Relaxed surfaces of Ag3Ge5P6 (I-43m)

Miller indices refer to the conventional cell with roughly a = 10.3 Å. A slab's termination, or an adsorbate's site, needn't be the most stable one. Unless it was free, the lattice is the bulk crystal's, which may come from another functional.

A (211) slab (18 Ag, 30 Ge and 36 P atoms), relaxed in r2SCAN with the first 32 atoms held:
84
Lattice="8.9712 0 0 0 14.65 0 0 0 27.0872" pbc="T T F"
Ge 7.476 1.831 11.31
Ge 7.476 12.819 11.31
P 0.832 1.879 11.429
P 0.832 12.771 11.429
Ag 1.167 7.325 11.903
Ge 1.271 4.213 12.049
Ge 1.271 10.437 12.049
P 3.692 7.325 12.22
P 3.615 3.583 12.413
P 3.615 11.067 12.413
Ag 1.823 0 12.831
Ge 4.486 5.494 13.424
P 6.813 5.621 13.405
P 6.813 9.029 13.405
Ge 4.486 9.156 13.424
P 6.683 1.704 13.498
P 6.683 12.946 13.498
Ag 4.157 1.429 13.656
Ag 4.157 13.221 13.656
P 0.832 3.583 14.381
P 0.625 7.325 14.389
P 0.832 11.067 14.381
Ge 8.15 0 14.481
Ge 7.476 3.662 14.481
Ge 7.476 10.987 14.481
Ge 7.251 7.325 15.117
Ag 1.823 1.429 15.307
Ag 1.823 13.221 15.307
Ge 1.495 5.494 15.539
Ge 1.495 9.156 15.539
P 3.822 5.446 15.658
P 3.822 9.204 15.658
P 6.344 5.407 7.723
P 0.967 0.096 7.785
P 0.78 3.852 7.972
Ag 7.565 0.24 8.134
Ge 7.457 3.23 8.085
P 0.661 10.991 8.105
Ge 7.597 12.068 8.108
P 4.509 5.601 8.831
Ag 7.837 7.169 8.762
P 3.702 9.116 9.011
P 3.838 1.772 9.108
Ge 1.484 1.952 9.111
Ge 1.494 12.904 9.12
P 3.824 12.982 9.124
Ag 1.189 5.735 9.531
Ag 1.199 8.957 9.576
P 6.745 10.948 10.094
Ge 4.53 3.68 10.241
Ge 5.067 7.595 10.18
Ge 4.385 10.988 10.178
P 6.481 0.014 10.271
P 6.853 3.747 10.31
Ge 4.131 0.042 10.803
Ag 7.613 8.736 11.019
Ag 7.917 5.838 11.21
Ag 4.181 14.648 16.176
Ge 4.269 3.133 16.291
Ge 4.242 11.513 16.277
P 6.714 14.627 16.399
P 6.568 10.956 16.619
P 6.615 3.71 16.66
Ag 5.12 7.329 16.655
P 0.796 1.969 17.58
Ag 7.337 5.92 17.647
Ag 7.352 8.78 17.617
Ge 7.427 1.768 17.705
P 0.581 12.633 17.703
P 0.851 5.57 17.812
P 0.878 9.113 17.819
Ge 7.148 12.863 17.872
Ge 1.57 14.585 18.303
P 3.747 3.727 18.608
P 3.874 11.11 18.597
P 3.834 14.53 18.783
Ge 2.056 7.339 18.925
Ag 4.521 8.76 18.895
Ag 4.558 6.028 18.972
Ge 1.421 3.663 19.22
Ge 1.552 10.981 19.247
Ge 4.785 1.847 19.347
Ge 5.201 12.75 19.784
P 6.906 1.598 19.931
